Relaxed structures from a DFT study of the reaction AsH3(g) → AsH2* + H* (dissociative adsorption) at neighbouring atoms of two dimers in one row (bare Ge and bare Ge) on clean Si(001)-2×1

They can include metastable forms and reference structures, such as a clean host or a free molecule. Learned potentials proposed many of the starting structures, and made any amorphous part.

A slab (AsGe2H35Si110), relaxed in r2SCAN+rVV10 with the first 64 atoms held:
148
Lattice="15.3748 0 0 0 15.3748 0 0 0 25" pbc="T T F"
H 1.922 0.789 6
H 5.766 0.789 6
H 9.609 0.789 6
H 13.453 0.789 6
H 1.922 3.055 6
H 5.766 3.055 6
H 9.609 3.055 6
H 13.453 3.055 6
H 1.922 4.633 6
H 5.766 4.633 6
H 9.609 4.633 6
H 13.453 4.633 6
H 1.922 6.899 6
H 5.766 6.899 6
H 9.609 6.899 6
H 13.453 6.899 6
H 1.922 8.476 6
H 5.766 8.476 6
H 9.609 8.476 6
H 13.453 8.476 6
H 1.922 10.742 6
H 5.766 10.742 6
H 9.609 10.742 6
H 13.453 10.742 6
H 1.922 12.32 6
H 5.766 12.32 6
H 9.609 12.32 6
H 13.453 12.32 6
H 1.922 14.586 6
H 5.766 14.586 6
H 9.609 14.586 6
H 13.453 14.586 6
Si 1.922 1.922 6.968
Si 5.766 1.922 6.968
Si 9.609 1.922 6.968
Si 13.453 1.922 6.968
Si 1.922 5.766 6.968
Si 5.766 5.766 6.968
Si 9.609 5.766 6.968
Si 13.453 5.766 6.968
Si 1.922 9.609 6.968
Si 5.766 9.609 6.968
Si 9.609 9.609 6.968
Si 13.453 9.609 6.968
Si 1.922 13.453 6.968
Si 5.766 13.453 6.968
Si 9.609 13.453 6.968
Si 13.453 13.453 6.968
Si 0 1.922 8.327
Si 3.844 1.922 8.327
Si 7.687 1.922 8.327
Si 11.531 1.922 8.327
Si 0 5.766 8.327
Si 3.844 5.766 8.327
Si 7.687 5.766 8.327
Si 11.531 5.766 8.327
Si 0 9.609 8.327
Si 3.844 9.609 8.327
Si 7.687 9.609 8.327
Si 11.531 9.609 8.327
Si 0 13.453 8.327
Si 3.844 13.453 8.327
Si 7.687 13.453 8.327
Si 11.531 13.453 8.327
Si 3.907 0.001 9.679
Si 7.674 -0.001 9.686
Si 11.59 -0.001 9.686
Si 15.355 0.001 9.686
Si 3.858 3.843 9.683
Si 7.63 3.845 9.684
Si 11.551 3.841 9.684
Si 15.309 3.844 9.684
Si 3.908 7.687 9.679
Si 7.675 7.689 9.686
Si 11.591 7.688 9.684
Si 15.355 7.687 9.684
Si 3.86 11.531 9.683
Si 7.63 11.53 9.684
Si 11.551 11.533 9.684
Si 15.31 11.531 9.682
Si 1.953 0 10.937
Si 1.889 3.845 10.942
Si 9.588 3.844 10.944
Si 1.952 7.687 10.934
Si 1.89 11.53 10.94
Si 9.589 11.529 10.945
Si 9.641 7.696 10.952
Si 9.637 15.367 10.955
Si 5.792 0.001 11.134
Si 13.479 0.002 11.143
Si 5.736 3.842 11.133
Si 13.424 3.844 11.146
Si 5.792 7.688 11.134
Si 13.479 7.686 11.142
Si 5.738 11.533 11.135
Si 13.426 11.531 11.141
Si 1.92 1.92 12.267
Si 9.605 1.921 12.273
Si 1.919 5.77 12.267
Si 9.611 5.764 12.264
Si 1.92 9.605 12.265
Si 9.606 9.623 12.279
Si 9.602 13.442 12.282
Si 1.921 13.453 12.264
Si 5.765 1.922 12.541
Si 5.765 5.763 12.537
Si 5.767 9.61 12.538
Si 13.442 9.608 12.547
Si 5.765 13.457 12.541
Si 13.45 13.454 12.549
Si 13.446 1.921 12.556
Si 13.438 5.765 12.554
Si 3.741 1.814 13.796
Si 11.415 1.819 13.811
Si 0.104 2.023 13.804
Si 7.783 2.03 13.803
Si 7.805 5.64 13.75
Si 0.1 5.661 13.802
Si 3.742 5.873 13.793
Si 11.414 5.893 13.818
Si 3.742 9.505 13.792
Si 11.427 9.488 13.819
Si 0.1 9.713 13.798
Si 7.797 9.735 13.766
Si 0.106 13.349 13.799
Si 7.778 13.352 13.807
Si 11.426 13.546 13.808
Si 3.741 13.562 13.796
Si 1.002 -0.001 14.536
Si 8.659 0.001 14.525
Si 2.861 3.843 14.528
Si 10.528 3.857 14.524
Si 0.982 7.687 14.546
Si 2.854 11.533 14.528
Si 10.555 11.516 14.547
Ge 8.543 7.687 14.774
Si 0.64 3.843 15.249
Si 8.303 3.853 15.235
Si 10.879 15.369 15.25
Si 3.228 0 15.26
Si 3.221 7.69 15.255
Si 10.963 7.69 15.347
Si 0.63 11.53 15.251
Ge 8.263 11.529 15.378
H 5.758 7.666 16.775
As 7.259 7.659 16.943
H 7.435 6.487 17.86
H 7.438 8.791 17.91

A slab (AsGe2H35Si110), relaxed in r2SCAN+rVV10 with the first 64 atoms held:
148
Lattice="15.3748 0 0 0 15.3748 0 0 0 25" pbc="T T F"
H 1.922 0.789 6
H 5.766 0.789 6
H 9.609 0.789 6
H 13.453 0.789 6
H 1.922 3.055 6
H 5.766 3.055 6
H 9.609 3.055 6
H 13.453 3.055 6
H 1.922 4.633 6
H 5.766 4.633 6
H 9.609 4.633 6
H 13.453 4.633 6
H 1.922 6.899 6
H 5.766 6.899 6
H 9.609 6.899 6
H 13.453 6.899 6
H 1.922 8.476 6
H 5.766 8.476 6
H 9.609 8.476 6
H 13.453 8.476 6
H 1.922 10.742 6
H 5.766 10.742 6
H 9.609 10.742 6
H 13.453 10.742 6
H 1.922 12.32 6
H 5.766 12.32 6
H 9.609 12.32 6
H 13.453 12.32 6
H 1.922 14.586 6
H 5.766 14.586 6
H 9.609 14.586 6
H 13.453 14.586 6
Si 1.922 1.922 6.968
Si 5.766 1.922 6.968
Si 9.609 1.922 6.968
Si 13.453 1.922 6.968
Si 1.922 5.766 6.968
Si 5.766 5.766 6.968
Si 9.609 5.766 6.968
Si 13.453 5.766 6.968
Si 1.922 9.609 6.968
Si 5.766 9.609 6.968
Si 9.609 9.609 6.968
Si 13.453 9.609 6.968
Si 1.922 13.453 6.968
Si 5.766 13.453 6.968
Si 9.609 13.453 6.968
Si 13.453 13.453 6.968
Si 0 1.922 8.327
Si 3.844 1.922 8.327
Si 7.687 1.922 8.327
Si 11.531 1.922 8.327
Si 0 5.766 8.327
Si 3.844 5.766 8.327
Si 7.687 5.766 8.327
Si 11.531 5.766 8.327
Si 0 9.609 8.327
Si 3.844 9.609 8.327
Si 7.687 9.609 8.327
Si 11.531 9.609 8.327
Si 0 13.453 8.327
Si 3.844 13.453 8.327
Si 7.687 13.453 8.327
Si 11.531 13.453 8.327
Si 3.906 0.001 9.68
Si 7.672 -0.001 9.687
Si 11.59 -0.001 9.685
Si 15.357 0 9.684
Si 3.859 3.843 9.684
Si 7.629 3.844 9.685
Si 11.55 3.842 9.683
Si 15.31 3.844 9.682
Si 3.908 7.687 9.679
Si 7.675 7.689 9.687
Si 11.591 7.689 9.684
Si 15.355 7.687 9.684
Si 3.861 11.532 9.684
Si 7.629 11.53 9.684
Si 11.551 11.533 9.683
Si 15.311 11.531 9.681
Si 1.952 0.001 10.939
Si 1.89 3.844 10.941
Si 9.587 3.845 10.945
Si 1.953 7.687 10.934
Si 1.891 11.531 10.941
Si 9.587 11.529 10.943
Si 9.64 7.695 10.953
Si 9.638 15.368 10.952
Si 5.791 0.002 11.138
Si 13.48 0.001 11.14
Si 5.736 3.839 11.137
Si 13.424 3.846 11.141
Si 5.792 7.686 11.135
Si 13.479 7.687 11.141
Si 5.737 11.536 11.138
Si 13.426 11.528 11.139
Si 1.919 1.922 12.268
Si 9.608 1.921 12.271
Si 1.919 5.769 12.266
Si 9.613 5.764 12.267
Si 1.92 9.605 12.265
Si 9.605 9.623 12.278
Si 9.602 13.442 12.279
Si 1.919 13.454 12.267
Si 13.447 1.923 12.547
Si 5.765 5.761 12.541
Si 5.766 9.61 12.537
Si 13.442 9.608 12.547
Si 5.764 13.46 12.547
Si 13.451 13.45 12.544
Si 5.763 1.92 12.55
Si 13.439 5.767 12.552
Si 3.734 1.814 13.804
Si 11.423 1.818 13.804
Si 0.099 2.03 13.8
Si 7.79 2.025 13.806
Si 7.807 5.639 13.754
Si 0.099 5.66 13.8
Si 3.739 5.872 13.796
Si 11.418 5.894 13.819
Si 3.742 9.504 13.792
Si 11.425 9.489 13.819
Si 0.101 9.712 13.799
Si 7.796 9.735 13.763
Si 0.101 13.344 13.8
Si 7.782 13.358 13.81
Si 11.429 13.542 13.803
Si 3.737 13.567 13.802
Si 0.977 0 14.537
Si 8.685 0 14.524
Si 2.847 3.844 14.531
Si 10.54 3.855 14.524
Si 0.982 7.686 14.546
Si 2.856 11.534 14.527
Si 10.55 11.516 14.543
Ge 8.542 7.69 14.776
Si 8.315 3.849 15.233
Si 3.2 0.002 15.262
Si 0.623 3.845 15.258
Si 3.221 7.689 15.257
Si 10.963 7.691 15.348
Si 0.635 11.528 15.252
Si 10.907 15.368 15.251
Ge 8.26 11.529 15.376
H 5.735 7.759 16.743
As 7.232 7.655 16.93
H 7.32 6.408 17.758
H 7.466 8.696 17.984

A slab (AsGe2H37Si110), relaxed in r2SCAN+rVV10 with the first 64 atoms held:
150
Lattice="15.3748 0 0 0 15.3748 0 0 0 25" pbc="T T F"
H 1.922 0.789 6
H 5.766 0.789 6
H 9.609 0.789 6
H 13.453 0.789 6
H 1.922 3.055 6
H 5.766 3.055 6
H 9.609 3.055 6
H 13.453 3.055 6
H 1.922 4.633 6
H 5.766 4.633 6
H 9.609 4.633 6
H 13.453 4.633 6
H 1.922 6.899 6
H 5.766 6.899 6
H 9.609 6.899 6
H 13.453 6.899 6
H 1.922 8.476 6
H 5.766 8.476 6
H 9.609 8.476 6
H 13.453 8.476 6
H 1.922 10.742 6
H 5.766 10.742 6
H 9.609 10.742 6
H 13.453 10.742 6
H 1.922 12.32 6
H 5.766 12.32 6
H 9.609 12.32 6
H 13.453 12.32 6
H 1.922 14.586 6
H 5.766 14.586 6
H 9.609 14.586 6
H 13.453 14.586 6
Si 1.922 1.922 6.968
Si 5.766 1.922 6.968
Si 9.609 1.922 6.968
Si 13.453 1.922 6.968
Si 1.922 5.766 6.968
Si 5.766 5.766 6.968
Si 9.609 5.766 6.968
Si 13.453 5.766 6.968
Si 1.922 9.609 6.968
Si 5.766 9.609 6.968
Si 9.609 9.609 6.968
Si 13.453 9.609 6.968
Si 1.922 13.453 6.968
Si 5.766 13.453 6.968
Si 9.609 13.453 6.968
Si 13.453 13.453 6.968
Si 0 1.922 8.327
Si 3.844 1.922 8.327
Si 7.687 1.922 8.327
Si 11.531 1.922 8.327
Si 0 5.766 8.327
Si 3.844 5.766 8.327
Si 7.687 5.766 8.327
Si 11.531 5.766 8.327
Si 0 9.609 8.327
Si 3.844 9.609 8.327
Si 7.687 9.609 8.327
Si 11.531 9.609 8.327
Si 0 13.453 8.327
Si 3.844 13.453 8.327
Si 7.687 13.453 8.327
Si 11.531 13.453 8.327
Si 3.903 0.003 9.677
Si 7.675 0.002 9.687
Si 11.588 0 9.687
Si 15.353 0.001 9.687
Si 3.863 3.843 9.685
Si 7.631 3.845 9.687
Si 11.547 3.841 9.685
Si 15.315 3.841 9.679
Si 3.903 7.686 9.679
Si 7.664 7.688 9.682
Si 11.581 7.689 9.686
Si 15.354 7.687 9.685
Si 3.862 11.531 9.684
Si 7.637 11.529 9.685
Si 11.555 11.531 9.681
Si 15.315 11.532 9.679
Si 1.951 0 10.938
Si 1.893 3.843 10.939
Si 1.95 7.686 10.94
Si 9.623 7.698 10.949
Si 1.893 11.531 10.94
Si 9.595 11.521 10.946
Si 9.587 3.847 10.954
Si 9.637 15.371 10.958
Si 5.788 0.01 11.13
Si 5.74 3.845 11.143
Si 13.429 3.834 11.132
Si 5.785 7.681 11.136
Si 13.473 7.688 11.138
Si 5.744 11.53 11.135
Si 13.433 11.537 11.136
Si 13.476 15.373 11.147
Si 1.922 1.922 12.266
Si 9.61 1.923 12.289
Si 1.922 5.764 12.268
Si 9.578 5.775 12.263
Si 1.922 9.607 12.267
Si 9.609 9.611 12.276
Si 9.639 13.44 12.265
Si 1.921 13.454 12.266
Si 13.465 5.755 12.531
Si 5.756 9.607 12.537
Si 13.456 9.613 12.539
Si 5.749 13.464 12.527
Si 5.764 1.923 12.552
Si 13.452 1.922 12.556
Si 5.77 5.762 12.555
Si 13.443 13.454 12.558
Si 7.787 13.445 13.747
Si 3.736 1.816 13.803
Si 11.431 1.81 13.829
Si 0.109 2.029 13.803
Si 7.784 2.041 13.824
Si 0.107 5.65 13.802
Si 7.806 5.681 13.789
Si 11.427 5.796 13.757
Si 3.739 5.873 13.801
Si 3.737 9.499 13.8
Si 7.792 9.611 13.758
Si 11.423 9.611 13.776
Si 0.104 9.716 13.797
Si 0.103 13.346 13.798
Si 11.408 13.508 13.805
Si 3.735 13.566 13.802
Si 8.72 0.045 14.54
Si 2.851 3.846 14.536
Si 10.493 3.812 14.549
Si 0.984 7.685 14.532
Si 2.86 11.532 14.533
Si 0.994 15.373 14.534
Ge 8.354 7.661 15.026
Si 10.803 7.694 15.004
Ge 8.429 11.534 15.037
Si 10.873 11.547 14.998
Si 8.276 3.866 15.25
Si 10.93 15.349 15.248
Si 3.218 0.003 15.266
Si 0.628 3.84 15.269
Si 3.209 7.685 15.26
Si 0.635 11.531 15.252
H 11.363 7.667 16.387
H 11.401 11.529 16.393
H 7.844 11.565 16.454
H 6.079 7.573 16.826
As 7.506 7.801 17.31
H 7.716 6.309 17.521

A slab (AsGe2H35Si110), relaxed in r2SCAN+rVV10 with the first 64 atoms held:
148
Lattice="15.3748 0 0 0 15.3748 0 0 0 25" pbc="T T F"
H 1.922 0.789 6
H 5.766 0.789 6
H 9.609 0.789 6
H 13.453 0.789 6
H 1.922 3.055 6
H 5.766 3.055 6
H 9.609 3.055 6
H 13.453 3.055 6
H 1.922 4.633 6
H 5.766 4.633 6
H 9.609 4.633 6
H 13.453 4.633 6
H 1.922 6.899 6
H 5.766 6.899 6
H 9.609 6.899 6
H 13.453 6.899 6
H 1.922 8.476 6
H 5.766 8.476 6
H 9.609 8.476 6
H 13.453 8.476 6
H 1.922 10.742 6
H 5.766 10.742 6
H 9.609 10.742 6
H 13.453 10.742 6
H 1.922 12.32 6
H 5.766 12.32 6
H 9.609 12.32 6
H 13.453 12.32 6
H 1.922 14.586 6
H 5.766 14.586 6
H 9.609 14.586 6
H 13.453 14.586 6
Si 1.922 1.922 6.968
Si 5.766 1.922 6.968
Si 9.609 1.922 6.968
Si 13.453 1.922 6.968
Si 1.922 5.766 6.968
Si 5.766 5.766 6.968
Si 9.609 5.766 6.968
Si 13.453 5.766 6.968
Si 1.922 9.609 6.968
Si 5.766 9.609 6.968
Si 9.609 9.609 6.968
Si 13.453 9.609 6.968
Si 1.922 13.453 6.968
Si 5.766 13.453 6.968
Si 9.609 13.453 6.968
Si 13.453 13.453 6.968
Si 0 1.922 8.327
Si 3.844 1.922 8.327
Si 7.687 1.922 8.327
Si 11.531 1.922 8.327
Si 0 5.766 8.327
Si 3.844 5.766 8.327
Si 7.687 5.766 8.327
Si 11.531 5.766 8.327
Si 0 9.609 8.327
Si 3.844 9.609 8.327
Si 7.687 9.609 8.327
Si 11.531 9.609 8.327
Si 0 13.453 8.327
Si 3.844 13.453 8.327
Si 7.687 13.453 8.327
Si 11.531 13.453 8.327
Si 3.901 0.003 9.676
Si 7.671 0.001 9.685
Si 11.586 -0.001 9.687
Si 15.354 0.001 9.686
Si 3.862 3.843 9.685
Si 7.628 3.846 9.685
Si 11.546 3.842 9.684
Si 15.316 3.842 9.678
Si 3.904 7.685 9.678
Si 7.667 7.688 9.686
Si 11.58 7.689 9.688
Si 15.357 7.687 9.684
Si 3.864 11.532 9.684
Si 7.641 11.528 9.69
Si 11.555 11.53 9.683
Si 15.317 11.533 9.679
Si 1.95 0.001 10.939
Si 1.892 3.843 10.94
Si 1.952 7.686 10.939
Si 1.895 11.531 10.94
Si 9.584 3.844 10.95
Si 9.626 7.693 10.959
Si 9.601 11.516 10.957
Si 9.632 15.368 10.956
Si 5.785 0.012 11.128
Si 13.476 0.001 11.143
Si 5.737 3.845 11.142
Si 13.43 3.835 11.129
Si 5.785 7.68 11.136
Si 13.476 7.688 11.135
Si 5.744 11.532 11.136
Si 13.435 11.539 11.134
Si 1.919 1.921 12.267
Si 9.604 1.92 12.281
Si 1.924 5.765 12.267
Si 9.574 5.767 12.27
Si 1.924 9.608 12.265
Si 9.606 9.605 12.297
Si 9.636 13.439 12.269
Si 1.919 13.454 12.266
Si 13.472 5.757 12.527
Si 5.752 9.606 12.535
Si 13.47 9.614 12.533
Si 5.746 13.467 12.526
Si 5.763 1.923 12.551
Si 13.452 1.925 12.551
Si 5.768 5.761 12.553
Si 13.449 13.457 12.552
Si 7.781 13.453 13.746
Si 3.734 1.816 13.803
Si 11.425 1.821 13.812
Si 0.105 2.03 13.805
Si 7.783 2.045 13.82
Si 0.11 5.653 13.802
Si 7.799 5.672 13.79
Si 11.441 5.798 13.759
Si 3.739 5.872 13.802
Si 3.736 9.5 13.801
Si 7.778 9.611 13.765
Si 11.452 9.615 13.783
Si 0.111 9.721 13.798
Si 0.105 13.347 13.799
Si 11.42 13.528 13.799
Si 3.733 13.568 13.801
Si 0.988 0 14.538
Si 8.719 0.05 14.536
Si 2.851 3.846 14.538
Si 10.491 3.823 14.541
Si 0.985 7.688 14.533
Si 2.857 11.533 14.531
Si 10.857 11.559 14.938
Ge 8.334 7.656 15.025
Si 10.784 7.695 14.955
Ge 8.421 11.539 15.033
Si 10.932 15.367 15.239
Si 3.213 0.004 15.265
Si 0.627 3.842 15.267
Si 8.275 3.864 15.256
Si 3.209 7.686 15.259
Si 0.634 11.534 15.257
H 7.859 11.573 16.458
H 6.062 7.614 16.818
As 7.494 7.783 17.312
H 7.651 6.28 17.492
